Relaxed surfaces of NiWO4 (P2/c)

Miller indices refer to the conventional cell with roughly a = 4.6 Å, b = 5.7 Å, c = 4.9 Å, beta = 90.0°. A slab's termination, or an adsorbate's site, needn't be the most stable one. Unless it was free, the lattice is the bulk crystal's, which may come from another functional.

A (100) slab (4 Ni, 16 O and 4 W atoms, net moment 4 μB), relaxed in r2SCAN+U:
24
Lattice="4.9182 0 0 0 5.6738 0 0 0 23.9612" pbc="T T F"
Ni 1.489 4.238 8.132
O 0.702 2.502 8.384
O 2.407 0.316 8.461
O 3.13 3.5 8.58
O 0.064 5.339 8.55
W 1.113 1.201 9.486
W 3.626 4.708 9.812
O 4.451 0.797 10.531
O 2.072 5.064 10.745
O 1.976 2.117 10.794
O 4.499 3.626 10.942
Ni 3.645 1.982 11.945
Ni 1.272 3.693 12.033
O 0.419 2.049 13.036
O 2.846 0.611 13.233
O 2.942 3.558 13.185
O 0.467 4.879 13.448
W 1.292 0.968 14.166
W 3.804 4.475 14.492
O 4.853 0.338 15.427
O 1.788 2.176 15.398
O 2.51 5.361 15.518
O 4.216 3.175 15.594
Ni 3.428 1.439 15.847

A (100) slab with OH added as an adsorbate (1 H, 4 Ni, 17 O and 4 W atoms, net moment 1 μB), relaxed in r2SCAN+U with the first 7 atoms held:
26
Lattice="4.9182 0 0 0 5.6738 0 0 0 23.9612" pbc="T T F"
Ni 1.342 3.903 6.592
O 0.586 2.28 7.105
O 3.08 3.686 7.188
O 2.706 0.6 7.405
O 0.304 5.214 7.378
W 1.226 1.136 8.298
W 3.655 4.749 8.537
O 4.547 0.687 9.369
O 2.103 5.051 9.484
O 1.98 2.17 9.585
O 4.478 3.573 9.622
Ni 3.683 1.969 10.693
Ni 1.231 3.708 10.776
O 2.779 0.602 11.94
O 0.449 2.119 11.853
O 2.934 3.503 11.863
O 0.351 4.994 12.11
W 1.263 0.928 12.928
W 3.661 4.537 13.164
O 4.533 0.533 14.026
O 2.163 5.036 14.035
O 2.014 1.935 14.232
O 4.321 3.388 14.341
Ni 3.658 1.793 15.093
H 0.443 2.54 16.421
O 4.704 1.835 16.51

A (100) slab with OH added as an adsorbate (1 H, 4 Ni, 17 O and 4 W atoms, net moment 1 μB), relaxed in r2SCAN+U with the first 7 atoms held:
26
Lattice="4.9182 0 0 0 5.6738 0 0 0 23.9612" pbc="T T F"
Ni 1.342 3.903 6.592
O 0.586 2.28 7.105
O 3.08 3.686 7.188
O 2.706 0.6 7.405
O 0.304 5.214 7.378
W 1.226 1.136 8.298
W 3.655 4.749 8.537
O 4.547 0.688 9.367
O 2.103 5.052 9.485
O 1.98 2.172 9.584
O 4.481 3.576 9.622
Ni 3.68 1.971 10.689
Ni 1.233 3.704 10.775
O 0.44 2.099 11.839
O 2.796 0.611 11.95
O 2.932 3.508 11.869
O 0.368 4.976 12.12
W 1.269 0.919 12.912
W 3.683 4.505 13.185
O 4.586 0.485 14.072
O 2.205 5.062 14.061
O 1.919 1.98 14.232
O 4.302 3.309 14.321
Ni 3.557 1.682 15.041
O 3.733 1.77 16.794
H 4.204 2.567 17.07

A (100) slab with O added as an adsorbate (4 Ni, 17 O and 4 W atoms), relaxed in r2SCAN+U with the first 7 atoms held:
25
Lattice="4.9182 0 0 0 5.6738 0 0 0 23.9612" pbc="T T F"
Ni 1.342 3.903 6.592
O 0.586 2.28 7.105
O 3.08 3.686 7.188
O 2.706 0.6 7.405
O 0.304 5.214 7.378
W 1.226 1.136 8.298
W 3.655 4.749 8.537
O 4.546 0.687 9.37
O 2.103 5.06 9.482
O 1.989 2.171 9.58
O 4.472 3.577 9.628
Ni 3.659 1.958 10.705
Ni 1.257 3.714 10.761
O 0.429 2.127 11.77
O 2.939 3.557 11.911
O 2.798 0.567 12.023
O 0.456 4.921 12.17
W 1.246 1.052 12.951
W 3.788 4.572 13.15
O 4.638 0.558 14.005
O 1.87 2.2 14.125
O 2.288 5.261 14.277
O 4.253 3.407 14.371
Ni 3.489 1.714 15.068
O 2.62 0.082 15.598

A (100) slab with O added as an adsorbate (4 Ni, 17 O and 4 W atoms), relaxed in r2SCAN+U with the first 7 atoms held:
25
Lattice="4.9182 0 0 0 5.6738 0 0 0 23.9612" pbc="T T F"
Ni 1.342 3.903 6.592
O 0.586 2.28 7.105
O 3.08 3.686 7.188
O 2.706 0.6 7.405
O 0.304 5.214 7.378
W 1.226 1.136 8.298
W 3.655 4.749 8.537
O 4.547 0.687 9.368
O 2.102 5.05 9.484
O 1.98 2.171 9.584
O 4.48 3.573 9.621
Ni 3.684 1.97 10.691
Ni 1.231 3.708 10.775
O 0.449 2.113 11.849
O 2.785 0.605 11.943
O 2.935 3.504 11.863
O 0.35 4.995 12.106
W 1.262 0.917 12.92
W 3.661 4.532 13.168
O 4.536 0.525 14.045
O 2.16 5.026 14.023
O 1.957 1.93 14.252
O 4.325 3.353 14.316
Ni 3.622 1.782 15.066
O 3.727 1.471 16.752

A (100) slab with O added as an adsorbate (4 Ni, 17 O and 4 W atoms), relaxed in r2SCAN+U with the first 7 atoms held:
25
Lattice="4.9182 0 0 0 5.6738 0 0 0 23.9612" pbc="T T F"
Ni 1.342 3.903 6.592
O 0.586 2.28 7.105
O 3.08 3.686 7.188
O 2.706 0.6 7.405
O 0.304 5.214 7.378
W 1.226 1.136 8.298
W 3.655 4.749 8.537
O 4.546 0.687 9.368
O 2.102 5.05 9.484
O 1.979 2.171 9.584
O 4.48 3.576 9.622
Ni 3.68 1.969 10.692
Ni 1.233 3.706 10.777
O 0.444 2.104 11.842
O 2.792 0.602 11.949
O 2.934 3.505 11.868
O 0.363 4.978 12.117
W 1.265 0.921 12.917
W 3.674 4.515 13.18
O 4.569 0.502 14.058
O 2.189 5.044 14.051
O 1.94 1.965 14.233
O 4.306 3.315 14.315
Ni 3.588 1.731 15.058
O 3.722 1.74 16.777

A (100) slab with O added as an adsorbate (4 Ni, 17 O and 4 W atoms, net moment 2 μB), relaxed in r2SCAN+U with the first 7 atoms held:
25
Lattice="4.9182 0 0 0 5.6738 0 0 0 23.9612" pbc="T T F"
Ni 1.342 3.903 6.592
O 0.586 2.28 7.105
O 3.08 3.686 7.188
O 2.706 0.6 7.405
O 0.304 5.214 7.378
W 1.226 1.136 8.298
W 3.655 4.749 8.537
O 4.546 0.689 9.366
O 2.104 5.053 9.485
O 1.981 2.174 9.582
O 4.481 3.578 9.625
Ni 3.677 1.973 10.69
Ni 1.237 3.704 10.776
O 0.435 2.09 11.829
O 2.931 3.513 11.88
O 2.802 0.609 11.951
O 0.385 4.956 12.138
W 1.271 0.92 12.905
W 3.699 4.491 13.203
O 4.617 0.463 14.079
O 2.247 5.103 14.099
O 1.893 2.01 14.214
O 4.285 3.277 14.328
Ni 3.511 1.619 15.02
O 3.744 1.809 16.71

A (100) slab with O2H added as an adsorbate (1 H, 4 Ni, 18 O and 4 W atoms, net moment 1 μB), relaxed in r2SCAN+U with the first 7 atoms held:
27
Lattice="4.9182 0 0 0 5.6738 0 0 0 23.9612" pbc="T T F"
Ni 1.342 3.903 6.592
O 0.586 2.28 7.105
O 3.08 3.686 7.188
O 2.706 0.6 7.405
O 0.304 5.214 7.378
W 1.226 1.136 8.298
W 3.655 4.749 8.537
O 4.546 0.687 9.369
O 2.102 5.051 9.482
O 1.979 2.169 9.586
O 4.478 3.57 9.619
Ni 3.679 1.969 10.695
Ni 1.231 3.707 10.77
O 0.445 2.113 11.859
O 2.933 3.516 11.855
O 2.779 0.612 11.962
O 0.362 4.992 12.09
W 1.245 0.919 12.936
W 3.67 4.544 13.156
O 4.559 0.502 14.048
O 2.177 5.037 14.042
O 1.933 1.955 14.276
O 4.312 3.334 14.288
Ni 3.576 1.787 15.076
O 3.191 1.332 16.843
O 4.59 1.529 16.874
H 4.704 2.423 17.247

A (100) slab with O2H added as an adsorbate (1 H, 4 Ni, 18 O and 4 W atoms, net moment 1 μB), relaxed in r2SCAN+U with the first 7 atoms held:
27
Lattice="4.9182 0 0 0 5.6738 0 0 0 23.9612" pbc="T T F"
Ni 1.342 3.903 6.592
O 0.586 2.28 7.105
O 3.08 3.686 7.188
O 2.706 0.6 7.405
O 0.304 5.214 7.378
W 1.226 1.136 8.298
W 3.655 4.749 8.537
O 4.546 0.689 9.367
O 2.105 5.054 9.486
O 1.981 2.172 9.583
O 4.48 3.574 9.62
Ni 3.675 1.972 10.692
Ni 1.239 3.702 10.771
O 0.438 2.094 11.828
O 2.937 3.511 11.881
O 2.796 0.613 11.971
O 0.366 4.977 12.099
W 1.245 0.908 12.905
W 3.69 4.525 13.189
O 4.588 0.476 14.07
O 2.201 5.06 14.072
O 1.855 2 14.235
O 4.338 3.353 14.342
Ni 3.583 1.729 15.063
H 1.474 2.894 15.38
O 1.643 3.2 16.363
O 2.768 2.59 16.673

A (100) slab (4 Ni, 16 O and 4 W atoms), relaxed in r2SCAN+U with the first 7 atoms held:
24
Lattice="4.9182 0 0 0 5.6738 0 0 0 23.9612" pbc="T T F"
Ni 1.342 3.903 6.592
O 0.586 2.28 7.105
O 3.08 3.686 7.188
O 2.706 0.6 7.405
O 0.304 5.214 7.378
W 1.226 1.136 8.298
W 3.655 4.749 8.537
O 4.547 0.688 9.366
O 2.105 5.053 9.487
O 1.98 2.171 9.585
O 4.48 3.573 9.62
Ni 3.681 1.972 10.69
Ni 1.235 3.705 10.774
O 0.435 2.103 11.843
O 2.936 3.507 11.878
O 2.811 0.624 11.976
O 0.37 4.987 12.099
W 1.261 0.928 12.925
W 3.69 4.539 13.167
O 4.613 0.46 14.087
O 2.211 5.079 14.06
O 1.835 1.993 14.273
O 4.326 3.393 14.36
Ni 3.571 1.768 14.872
